Relaxed crystal structures

AgFeSiO4 (I-4), relaxed in r2SCAN+U:
{"group": "I-4", "cell": {"a": 4.916, "c": 8.168}, "sites": [["Fe", "2a", 0, 0, 0], ["Si", "2c", 0, 0.5, 0.25], ["Ag", "2d", 0, 0.5, 0.75], ["O", "8g", 0.1462, 0.2705, 0.1357]]}

HgFeVO4 (F-43m), relaxed in r2SCAN+U:
{"group": "F-43m", "cell": {"a": 8.242}, "sites": [["Hg", "4a", 0, 0, 0], ["Fe", "4c", 0.25, 0.25, 0.25], ["V", "4b", 0.5, 0.5, 0.5], ["O", "16e", 0.3806, 0.3806, 0.3806]]}

FeVO4 (I-4), relaxed in r2SCAN+U:
{"group": "I-4", "cell": {"a": 5.646, "c": 8.186}, "sites": [["Fe", "2a", 0, 0, 0], ["V", "2c", 0, 0.5, 0.25], ["O", "8g", 0.0645, 0.2615, 0.1302]]}

HgFeMoO4 (I-4m2), relaxed in r2SCAN+U:
{"group": "I-4m2", "cell": {"a": 5.995, "c": 8.878}, "sites": [["Hg", "2a", 0, 0, 0], ["Fe", "2c", 0, 0.5, 0.25], ["Mo", "2b", 0, 0, 0.5], ["O", "8i", 0.2403, 0, 0.6148]]}

AgFeGeO4 (I-4), relaxed in r2SCAN+U:
{"group": "I-4", "cell": {"a": 5.036, "c": 8.256}, "sites": [["Fe", "2a", 0, 0, 0], ["Ge", "2c", 0, 0.5, 0.25], ["Ag", "2d", 0, 0.5, 0.75], ["O", "8g", 0.1593, 0.2605, 0.1303]]}

AgMnFeO4 (P2/m), relaxed in r2SCAN+U:
{"group": "P2/m", "cell": {"a": 5.121, "b": 2.927, "c": 6.794, "beta": 115.62}, "sites": [["Fe", "1a", 0, 0, 0], ["Mn", "1e", 0.5, 0.5, 0], ["Ag", "1f", 0, 0.5, 0.5], ["O", "2n", 0.9124, 0.5, 0.1656], ["O", "2m", 0.4392, 0, 0.1592]]}

CdFeInO4 (Imma), relaxed in r2SCAN+U:
{"group": "Imma", "cell": {"a": 6.23, "b": 6.436, "c": 8.994}, "sites": [["Cd", "4e", 0, 0.25, 0.6284], ["Fe", "4c", 0.25, 0.25, 0.25], ["In", "4a", 0, 0, 0], ["O", "8h", 0, 0.0384, 0.2418], ["O", "8i", 0.2291, 0.25, 0.0234]]}

AgMnFeO4 (P2/c), relaxed in r2SCAN+U:
{"group": "P2/c", "cell": {"a": 6.316, "b": 5.9, "c": 5.076, "beta": 101.91}, "sites": [["Fe", "2e", 0, 0.1308, 0.25], ["Mn", "2e", 0, 0.6164, 0.25], ["Ag", "2f", 0.5, 0.147, 0.75], ["O", "4g", 0.1629, 0.1375, 0.6363], ["O", "4g", 0.158, 0.6146, 0.6143]]}

AgMnFeO4 (P2/c), relaxed in r2SCANh:
{"group": "P2/c", "cell": {"a": 6.305, "b": 5.873, "c": 5.029, "beta": 101.4}, "sites": [["Fe", "2e", 0, 0.1305, 0.25], ["Mn", "2e", 0, 0.6164, 0.25], ["Ag", "2f", 0.5, 0.1538, 0.75], ["O", "4g", 0.1625, 0.1391, 0.6356], ["O", "4g", 0.1572, 0.6142, 0.6127]]}

LiFeGeO4 (C2221), relaxed in r2SCAN+U:
{"group": "C222_1", "cell": {"a": 7.5, "b": 7.29, "c": 6.67}, "sites": [["Fe", "4a", 0.1777, 0, 0], ["Li", "4a", 0.8118, 0, 0], ["Ge", "4b", 0, 0.6714, 0.25], ["O", "8c", 0.3067, 0.9633, 0.7609], ["O", "8c", 0.0069, 0.8133, 0.0384]]}

LiFeAsO4 (C2221), relaxed in r2SCAN+U:
{"group": "C222_1", "cell": {"a": 7.412, "b": 7.344, "c": 6.887}, "sites": [["Fe", "4a", 0.1947, 0, 0], ["Li", "4a", 0.809, 0, 0], ["As", "4b", 0, 0.6833, 0.25], ["O", "8c", 0.3115, 0.9475, 0.747], ["O", "8c", -0.0061, 0.8128, 0.048]]}

LiFeAsO4 (Pc), relaxed in r2SCAN+U:
{"group": "Pn", "cell": {"a": 6.928, "b": 5.238, "c": 5.155, "beta": 89.82}, "sites": [["Fe", "2a", 0.247, 0.3246, 0.995], ["Li", "2a", 0.7468, 0.3231, 0.9958], ["As", "2a", -0.0024, 0.818, 0.0031], ["O", "2a", 0.1961, 0.6858, 0.8671], ["O", "2a", 0.7959, 0.6818, 0.8817], ["O", "2a", -0.0029, 0.1366, 0.9518], ["O", "2a", 0.0017, 0.7474, 0.3242]]}

LiFeAsO4 (I-4), relaxed in r2SCAN+U:
{"group": "I-4", "cell": {"a": 4.782, "c": 8.103}, "sites": [["Fe", "2a", 0, 0, 0], ["Li", "2b", 0, 0, 0.5], ["As", "2c", 0, 0.5, 0.25], ["O", "8g", 0.2052, 0.2966, 0.1292]]}

LiFeAsO4 (Fdd2), relaxed in r2SCAN+U:
{"group": "Fdd2", "cell": {"a": 4.86, "b": 10.46, "c": 15.887}, "sites": [["As", "8a", 0, 0, 0], ["Fe", "8a", 0, 0, 0.373], ["Li", "8a", 0, 0, 0.6293], ["O", "16b", 0.2043, 0.0918, 0.9389], ["O", "16b", 0.2159, 0.9126, 0.0598]]}

LiFeAsO4 (Pc), relaxed in r2SCAN+U:
{"group": "Pn", "cell": {"a": 6.224, "b": 5.761, "c": 5.105, "beta": 91.77}, "sites": [["Fe", "2a", 0.25, 0.339, 0.99], ["Li", "2a", 0.5072, 0.8481, 0.9976], ["As", "2a", 0.0102, 0.8335, 0.0087], ["O", "2a", 0.2324, 0.6763, 0.9376], ["O", "2a", 0.782, 0.7075, 0.8871], ["O", "2a", 0.0325, 0.1011, 0.8772], ["O", "2a", -0.0101, 0.848, 0.3376]]}

LiFeAsO4 (I212121), relaxed in r2SCAN+U:
{"group": "I2_12_12_1", "cell": {"a": 7.695, "b": 7.02, "c": 6.834}, "sites": [["Fe", "4a", 0.0532, 0, 0.25], ["Li", "4a", 0.4363, 0, 0.25], ["As", "4b", 0.25, 0.6713, 0], ["O", "8d", 0.5684, 0.0343, 0.4956], ["O", "8d", 0.2533, 0.8057, 0.7953]]}

LiFeGeO4 (Pc), relaxed in r2SCAN+U:
{"group": "Pn", "cell": {"a": 6.678, "b": 5.325, "c": 5.107, "beta": 89.66}, "sites": [["Fe", "2a", 0.247, 0.3308, 0.998], ["Li", "2a", 0.7488, 0.3266, 0.9953], ["Ge", "2a", 0.9981, 0.8242, -0.001], ["O", "2a", 0.2073, 0.6614, 0.8766], ["O", "2a", 0.7881, 0.6765, 0.8624], ["O", "2a", 0.0103, 0.1446, 0.929], ["O", "2a", 0.9883, 0.7715, 0.3388]]}
